Relaxed structures from a DFT study of these cases:
- H2 adsorbed on amorphous Si3N4 with 4.3 NH2 and 4.3 NH per nm², carrying the product of N-H* + Ru(EtCp)2 → N-Ru(EtCp)* + EtCpH
- the reaction Ru(EtCp)* + H2 → RuH(EtCp)* + H* (with that H on an atom that held the fragment) on amorphous Si3N4 with 4.3 NH2 and 4.3 NH per nm², carrying the product of N-H* + Ru(EtCp)2 → N-Ru(EtCp)* + EtCpH
- the reaction Ru(EtCp)* + H2 → RuH* + EtCpH on amorphous Si3N4 with 4.3 NH2 and 4.3 NH per nm², carrying the product of N-H* + Ru(EtCp)2 → N-Ru(EtCp)* + EtCpH

They can include metastable forms and reference structures, such as a clean host or a free molecule. Learned potentials proposed many of the starting structures, and made any amorphous part.

A slab (H28N46RuSi31), relaxed in r2SCAN+rVV10 with the first 39 atoms held:
106
Lattice="10.7284 0 0 0.5929 10.8538 0 0 0 27.5" pbc="T T F"
H 2.188 4.547 6
H 5.754 2.33 6.18
H 10.494 4.26 6.169
H 3.997 7.335 6.398
H 6.981 8.052 6.418
H 3.483 2.948 6.589
H 6.258 10.457 6.727
H 5.228 4.858 6.786
Si 1.007 4.578 6.898
H 1.956 8.568 7.009
H 10.335 1.802 7.178
N 3.734 6.919 7.282
Si 5.192 1.868 7.478
N 3.711 2.662 7.536
N 8.811 6.255 7.483
H 2.967 10.382 7.474
N 5.474 0.144 7.553
H 8.732 0.884 7.606
H 11.187 8.916 7.608
N 0.959 6.191 7.706
Si 7.428 7.49 7.714
N 8.138 0.096 7.828
Si 4.791 5.75 7.882
Si 2.231 7.385 7.867
N 10.335 8.554 8.019
N 1.193 3.546 8.276
Si 10.277 6.88 8.401
N 3.258 10.443 8.433
Si 10.619 2.415 8.501
N 6.178 6.616 8.522
Si 6.696 0.455 8.708
N 6.376 2.136 8.84
Si 2.89 3.427 8.774
Si 9.291 9.658 8.783
Si 8.696 4.95 8.914
N 7.897 8.588 8.904
N 9.094 3.269 8.985
N 3.942 4.813 9.137
N 2.371 7.853 9.543
Si 2.264 0.794 9.614
N 0.541 1.141 9.565
Si 3.484 9.26 9.629
Si 7.495 3.029 9.84
N 9.801 5.963 9.786
N 7.275 4.741 9.894
N 3.092 2.254 9.984
N 4.979 8.627 9.998
Si 6.638 8.918 10.039
Si 6.423 6.2 10.216
N 7.102 10.531 10.344
N 9.643 10.523 10.316
Si 3.915 5.096 10.824
N 3.424 10.559 10.809
Si 10.522 0.27 10.897
Si 1.964 7.063 11.104
N 7.032 7.592 11.101
N 5.012 6.282 11.247
N 2.291 5.341 11.273
Si 10.036 5.748 11.447
N 7.786 2.463 11.464
Si 8.423 10.341 11.512
Si 3.656 2.442 11.61
N 4.629 3.791 11.6
Si 4.704 7.943 11.613
N 0.962 9.689 11.618
N 10.516 4.116 11.821
N 11.107 7.058 11.757
N 3.036 7.994 12.136
N 4.742 1.267 12.234
N 10.475 1.359 12.275
Si 9.431 2.779 12.272
Si 4.384 10.704 12.259
Si 1.452 4.26 12.406
Si 10.638 8.577 12.427
N 8.959 8.866 12.376
N 2.202 2.678 12.532
H 5.061 4.025 12.488
N 8.732 6.035 12.519
Si 7.916 7.515 12.546
Si 6.445 1.778 12.553
N 5.262 9.276 12.587
Si 2.147 9.357 12.835
N 7.386 0.393 12.901
Si 1.283 1.38 13.196
H 8.548 5.317 13.208
N 2.947 10.826 13.317
H 5.767 9.12 13.453
H 7.852 10.675 13.724
N 6.179 2.839 13.863
N 9.011 3.212 13.905
N 0.869 8.8 13.88
N 1.482 4.863 14.015
N 7.028 7.642 14.035
H 6.862 3.497 14.198
H 0.901 5.677 14.224
H 6.357 6.911 14.24
H 5.323 2.803 14.395
H 9.786 3.628 14.414
H 8.557 2.516 14.482
H 1.003 8.084 14.58
N 0.787 1.596 14.912
H 7.61 7.779 14.851
H 10.515 1.448 15.022
Ru 1.475 3.519 15.41
H 1.263 0.88 15.457
H 2.933 2.934 15.521

A slab (H28N46RuSi31), relaxed in r2SCAN+rVV10 with the first 39 atoms held:
106
Lattice="10.7284 0 0 0.5929 10.8538 0 0 0 27.5" pbc="T T F"
H 2.188 4.547 6
H 5.754 2.33 6.18
H 10.494 4.26 6.169
H 3.997 7.335 6.398
H 6.981 8.052 6.418
H 3.483 2.948 6.589
H 6.258 10.457 6.727
H 5.228 4.858 6.786
Si 1.007 4.578 6.898
H 1.956 8.568 7.009
H 10.335 1.802 7.178
N 3.734 6.919 7.282
Si 5.192 1.868 7.478
N 3.711 2.662 7.536
N 8.811 6.255 7.483
H 2.967 10.382 7.474
N 5.474 0.144 7.553
H 8.732 0.884 7.606
H 11.187 8.916 7.608
N 0.959 6.191 7.706
Si 7.428 7.49 7.714
N 8.138 0.096 7.828
Si 4.791 5.75 7.882
Si 2.231 7.385 7.867
N 10.335 8.554 8.019
N 1.193 3.546 8.276
Si 10.277 6.88 8.401
N 3.258 10.443 8.433
Si 10.619 2.415 8.501
N 6.178 6.616 8.522
Si 6.696 0.455 8.708
N 6.376 2.136 8.84
Si 2.89 3.427 8.774
Si 9.291 9.658 8.783
Si 8.696 4.95 8.914
N 7.897 8.588 8.904
N 9.094 3.269 8.985
N 3.942 4.813 9.137
N 2.371 7.853 9.543
Si 2.269 0.795 9.615
N 0.548 1.144 9.564
Si 3.493 9.257 9.627
Si 7.492 3.031 9.835
N 9.784 5.973 9.784
N 7.275 4.739 9.892
N 3.086 2.261 9.992
N 4.99 8.624 10.009
Si 6.652 8.908 10.053
Si 6.424 6.195 10.216
N 7.111 10.527 10.348
N 9.653 10.532 10.311
Si 3.918 5.094 10.83
N 3.437 10.558 10.803
Si 10.534 0.274 10.895
Si 1.971 7.06 11.11
N 7.07 7.566 11.097
N 5.014 6.286 11.249
N 2.304 5.339 11.314
Si 10.042 5.759 11.434
N 7.783 2.466 11.459
Si 8.437 10.353 11.508
Si 3.668 2.448 11.61
N 4.657 3.79 11.594
Si 4.695 7.943 11.621
N 0.976 9.702 11.618
N 11.105 7.077 11.72
N 10.507 4.118 11.773
N 3.037 7.996 12.148
N 4.756 1.264 12.217
Si 9.458 2.777 12.238
N 10.485 1.364 12.272
Si 4.387 10.704 12.255
Si 1.411 4.25 12.438
Si 10.648 8.585 12.412
N 8.969 8.888 12.372
Si 6.454 1.771 12.547
H 5.083 4.037 12.482
N 8.738 6.02 12.543
Si 7.94 7.526 12.547
N 2.245 2.694 12.576
N 5.28 9.276 12.583
Si 2.148 9.368 12.846
N 7.41 0.404 12.909
Si 1.283 1.417 13.224
N 2.958 10.836 13.313
H 9.065 5.735 13.463
H 5.724 9.103 13.478
H 7.823 10.655 13.7
N 6.112 2.79 13.898
N 9.101 3.072 13.941
N 0.868 8.788 13.875
N 1.275 4.936 14.003
H 8.477 3.862 14.058
N 7.096 7.669 14.058
H 5.224 2.622 14.349
H 8.651 2.26 14.359
H 2.134 5.302 14.408
H 6.561 6.87 14.372
H 6.779 3.163 14.547
H 0.993 8.019 14.522
H 7.659 8.01 14.826
N 0.745 1.533 14.923
Ru 0.352 3.553 14.98
H 10.667 0.918 15.061
H 1.459 1.235 15.582
H 1.599 3.726 15.967

A slab (C7H36N46RuSi31), relaxed in r2SCAN+rVV10 with the first 39 atoms held:
121
Lattice="10.7284 0 0 0.5929 10.8538 0 0 0 27.5" pbc="T T F"
H 2.188 4.547 6
H 5.754 2.33 6.18
H 10.494 4.26 6.169
H 3.997 7.335 6.398
H 6.981 8.052 6.418
H 3.483 2.948 6.589
H 6.258 10.457 6.727
H 5.228 4.858 6.786
Si 1.007 4.578 6.898
H 1.956 8.568 7.009
H 10.335 1.802 7.178
N 3.734 6.919 7.282
Si 5.192 1.868 7.478
N 3.711 2.662 7.536
N 8.811 6.255 7.483
H 2.967 10.382 7.474
N 5.474 0.144 7.553
H 8.732 0.884 7.606
H 11.187 8.916 7.608
N 0.959 6.191 7.706
Si 7.428 7.49 7.714
N 8.138 0.096 7.828
Si 4.791 5.75 7.882
Si 2.231 7.385 7.867
N 10.335 8.554 8.019
N 1.193 3.546 8.276
Si 10.277 6.88 8.401
N 3.258 10.443 8.433
Si 10.619 2.415 8.501
N 6.178 6.616 8.522
Si 6.696 0.455 8.708
N 6.376 2.136 8.84
Si 2.89 3.427 8.774
Si 9.291 9.658 8.783
Si 8.696 4.95 8.914
N 7.897 8.588 8.904
N 9.094 3.269 8.985
N 3.942 4.813 9.137
N 2.371 7.853 9.543
Si 2.263 0.794 9.615
N 0.541 1.143 9.571
Si 3.483 9.261 9.631
Si 7.496 3.028 9.839
N 9.8 5.963 9.784
N 7.274 4.74 9.893
N 3.099 2.249 9.977
N 4.978 8.629 10.003
Si 6.638 8.917 10.039
Si 6.424 6.198 10.216
N 7.103 10.53 10.346
N 9.646 10.519 10.318
Si 3.92 5.094 10.825
N 3.42 10.559 10.814
Si 10.524 0.268 10.903
Si 1.965 7.064 11.103
N 7.033 7.591 11.099
N 2.299 5.343 11.285
N 5.013 6.283 11.251
Si 10.041 5.738 11.443
N 7.788 2.456 11.46
Si 8.425 10.336 11.513
Si 3.669 2.441 11.597
N 4.647 3.787 11.585
Si 4.702 7.944 11.617
N 0.961 9.687 11.626
N 11.108 7.055 11.747
N 10.519 4.098 11.789
N 3.034 7.992 12.143
N 4.745 1.264 12.238
N 10.477 1.355 12.286
Si 9.434 2.78 12.273
Si 4.378 10.704 12.267
Si 1.449 4.243 12.395
Si 10.637 8.568 12.425
N 8.959 8.86 12.376
Si 6.453 1.772 12.547
N 2.223 2.676 12.515
H 5.089 4.012 12.47
N 8.731 6.023 12.507
Si 7.92 7.505 12.539
N 5.257 9.275 12.596
Si 2.141 9.358 12.847
N 7.39 0.388 12.902
Si 1.292 1.403 13.187
H 8.576 5.324 13.223
N 2.938 10.83 13.33
H 5.766 9.119 13.46
H 7.861 10.67 13.726
N 6.193 2.854 13.844
N 9.028 3.229 13.902
N 0.863 8.785 13.883
N 1.439 4.854 13.99
H 1.448 5.869 14.021
N 7.026 7.618 14.028
H 6.912 3.467 14.193
H 6.355 6.879 14.205
H 5.36 2.794 14.408
H 9.785 3.705 14.394
H 8.629 2.514 14.497
H 0.981 8.065 14.582
H 7.614 7.713 14.847
N 0.931 1.884 14.857
H 3.473 6.412 14.928
H 10.697 1.689 15.11
H 1.506 1.314 15.472
Ru 1.361 3.941 15.745
H 4.723 7.288 15.835
C 3.752 6.793 15.914
H 3.029 7.561 16.199
H 4.523 4.906 16.62
H 0.939 6.573 16.806
C 3.798 5.664 16.937
C 1.178 5.555 17.081
C 2.488 4.983 17.174
C 10.954 4.524 17.421
H 9.879 4.637 17.442
C 2.333 3.614 17.627
H 3.144 2.926 17.817
C 0.947 3.35 17.805
H 4.164 6.051 17.897
H 0.511 2.413 18.12
